Relaxed structures: MgI2 on GeH

In the stack, the two sheets are strained by up to about 3% to share a cell.

The stack (Ge26H26I24Mg12), relaxed in r2SCAN+rVV10:
88
Lattice="14.4085 0 0 -7.2042 12.4781 0 0 0 24.0741" pbc="T T F"
H 10.526 0.956 7.003
H 6.648 1.918 7.001
H 2.772 2.877 7.001
H -1.109 3.832 6.999
H 9.421 4.794 7
H 5.545 5.759 6.999
H 1.664 6.718 6.993
H -2.22 7.674 6.996
H 8.313 8.636 7.003
H 4.434 9.599 7.001
H 0.549 10.559 6.997
H -3.329 11.517 7.003
H 7.203 12.474 7.006
Ge 10.526 0.955 8.541
Ge 6.646 1.918 8.539
Ge 2.77 2.881 8.539
Ge -1.108 3.836 8.536
Ge 9.422 4.793 8.538
Ge 5.544 5.761 8.536
Ge 1.663 6.72 8.53
Ge -2.217 7.674 8.533
Ge 8.315 8.636 8.541
Ge 4.432 9.598 8.538
Ge 0.549 10.557 8.534
Ge -3.327 11.517 8.541
Ge 7.204 12.476 8.544
Ge 8.307 0.317 9.279
Ge 4.43 1.279 9.281
Ge 0.556 2.238 9.279
Ge 11.085 3.193 9.279
Ge 7.204 4.158 9.279
Ge 3.327 5.123 9.272
Ge -0.552 6.075 9.267
Ge 9.977 7.032 9.278
Ge 6.097 8.001 9.279
Ge 2.213 8.96 9.27
Ge -1.667 9.913 9.274
Ge -5.542 10.876 9.283
Ge 4.986 11.837 9.282
H 8.303 0.317 10.817
H 4.433 1.278 10.819
H 0.562 2.238 10.816
H 11.087 3.192 10.817
H 7.205 4.159 10.818
H 3.331 5.127 10.808
H -0.549 6.071 10.801
H 9.976 7.027 10.815
H 6.094 8.003 10.816
H 2.207 8.963 10.804
H -1.672 9.907 10.809
H -5.543 10.873 10.821
H 4.983 11.839 10.82
I 2.712 0.176 13.713
I 9.926 0.173 13.717
I 6.311 2.248 13.715
I -0.906 2.251 13.724
I 2.704 4.315 13.735
I 9.913 4.333 13.719
I -0.894 6.422 13.746
I 6.316 6.406 13.718
I -4.495 8.5 13.723
I 2.716 8.48 13.743
I -0.876 10.573 13.734
I 6.32 10.561 13.717
Mg 0.314 0.179 15.387
Mg 7.519 0.181 15.387
Mg 3.913 2.251 15.426
Mg 11.12 2.258 15.427
Mg 0.312 4.338 15.391
Mg 7.518 4.339 15.385
Mg -3.29 6.419 15.388
Mg 3.917 6.416 15.391
Mg 0.315 8.5 15.429
Mg 7.518 8.499 15.428
Mg -3.289 10.578 15.389
Mg 3.918 10.579 15.388
I 5.114 0.167 17.073
I 12.321 0.165 17.073
I 1.504 2.247 17.074
I 8.71 2.25 17.07
I -2.091 4.332 17.071
I 5.115 4.331 17.068
I 1.513 6.404 17.077
I 8.717 6.407 17.072
I -2.098 8.492 17.075
I 5.111 8.49 17.074
I -5.691 10.575 17.071
I 1.516 10.575 17.073
